Relaxed surfaces of ErGa3 (Pm-3m)

Miller indices refer to the conventional cell with roughly a = 4.2 Å. A slab's termination, or an adsorbate's site, needn't be the most stable one. Unless it was free, the lattice is the bulk crystal's, which may come from another functional.

A (111) slab (6 Er and 18 Ga atoms), relaxed in r2SCAN:
24
Lattice="5.945 0 0 2.9725 5.1485 0 0 0 27.4152" pbc="T T F"
Ga 2.973 0.101 7.514
Ga 1.574 2.524 7.514
Ga 4.371 2.524 7.514
Er 0 0 7.722
Ga 1.534 0.885 10.028
Ga 4.411 0.885 10.028
Ga 2.973 3.378 10.028
Er 5.945 3.432 10.07
Er 2.973 1.716 12.509
Ga 5.945 1.71 12.478
Ga 4.454 4.293 12.478
Ga 7.436 4.293 12.478
Er 0 0 14.907
Ga 2.973 0.006 14.937
Ga 1.491 2.571 14.937
Ga 4.454 2.571 14.937
Er 5.945 3.432 17.345
Ga 1.439 0.831 17.387
Ga 4.506 0.831 17.387
Ga 2.973 3.487 17.387
Er 2.973 1.716 19.693
Ga 5.945 1.615 19.901
Ga 4.371 4.341 19.901
Ga 7.519 4.341 19.901

A (211) slab (7 Er and 21 Ga atoms), relaxed in r2SCAN:
28
Lattice="5.945 0 0 0 7.2811 0 0 0 27.2932" pbc="T T F"
Ga 2.865 2.452 8.423
Er 5.838 2.118 8.549
Ga 5.838 6.355 8.481
Ga 1.563 4.57 9.163
Ga 4.168 4.57 9.163
Er 2.866 7.167 10.09
Ga 5.838 0.27 10.748
Ga 1.476 2.444 11.001
Ga 4.255 2.444 11.001
Ga 2.865 4.828 11.849
Er 5.838 4.846 11.85
Ga 1.472 7.211 12.858
Ga 4.258 7.211 12.858
Er 2.865 2.427 13.647
Ga 5.838 2.427 13.647
Ga 1.472 4.925 14.435
Ga 4.258 4.925 14.435
Ga 2.865 0.026 15.445
Er 5.838 0.009 15.444
Ga 1.476 2.41 16.292
Ga 4.255 2.41 16.292
Ga 5.838 4.584 16.545
Er 2.866 4.968 17.203
Ga 1.563 0.284 18.13
Ga 4.168 0.284 18.13
Er 5.838 2.736 18.744
Ga 5.838 5.78 18.813
Ga 2.865 2.402 18.87

A (221) slab (8 Er and 24 Ga atoms), relaxed in r2SCAN:
32
Lattice="5.945 0 0 2.9725 8.9175 0 0 0 26.49" pbc="T T F"
Ga 3.063 7.057 7.775
Er 6.034 7.916 8.433
Ga 6.039 0.658 8.749
Ga 4.666 5.385 8.99
Ga 7.406 5.387 8.995
Ga 6.037 3.211 9.369
Er 3.063 2.922 9.753
Ga 1.786 0.386 10.677
Ga 4.344 0.387 10.672
Ga 6.037 6.841 11.139
Er 3.065 6.946 11.134
Ga 1.549 4.486 11.778
Ga 4.579 4.485 11.78
Er 6.038 2.017 12.482
Ga 3.066 2.019 12.591
Ga 4.547 8.421 13.249
Ga 7.52 8.423 13.241
Ga 3.066 5.908 13.899
Er 6.039 5.91 14.008
Ga 1.55 3.441 14.709
Ga 4.58 3.442 14.713
Er 3.066 0.981 15.356
Ga 6.039 1.085 15.351
Ga 4.347 7.539 15.821
Ga 7.734 7.542 15.81
Er 3.059 5.005 16.737
Ga 6.032 4.716 17.121
Ga 1.459 2.54 17.498
Ga 4.663 2.542 17.497
Ga 6.048 7.268 17.741
Er 0.087 0.01 18.058
Ga 3.062 0.869 18.715

A (110) slab (10 Er and 30 Ga atoms), relaxed in r2SCAN:
40
Lattice="5.945 0 0 0 8.4075 0 0 0 30.1425" pbc="T T F"
Ga 1.654 2.102 8.051
Ga 4.291 6.306 8.051
Ga 2.973 0 8.775
Ga 2.973 4.204 8.775
Er 0 0 9.139
Er 0 4.204 9.139
Ga 3.972 2.102 10.082
Ga 1.973 6.306 10.082
Ga 1.245 2.102 10.809
Ga 4.7 6.306 10.809
Ga 0 0 12.123
Er 2.973 0 12.057
Ga 0 4.204 12.123
Er 2.973 4.204 12.057
Ga 4.558 2.102 13.49
Ga 1.387 6.306 13.49
Ga 1.573 2.102 13.644
Ga 4.372 6.306 13.644
Er 0 0 15.071
Ga 2.973 0 15.071
Er 0 4.204 15.071
Ga 2.973 4.204 15.071
Ga 1.573 2.102 16.499
Ga 4.372 6.306 16.499
Ga 4.558 2.102 16.653
Ga 1.387 6.306 16.653
Ga 0 0 18.019
Ga 0 4.204 18.019
Er 2.973 0 18.085
Er 2.973 4.204 18.085
Ga 1.245 2.102 19.334
Ga 4.7 6.306 19.334
Ga 3.972 2.102 20.06
Ga 1.973 6.306 20.06
Er 0 0 21.003
Er 0 4.204 21.003
Ga 2.973 0 21.368
Ga 2.973 4.204 21.368
Ga 1.654 2.102 22.091
Ga 4.291 6.306 22.091
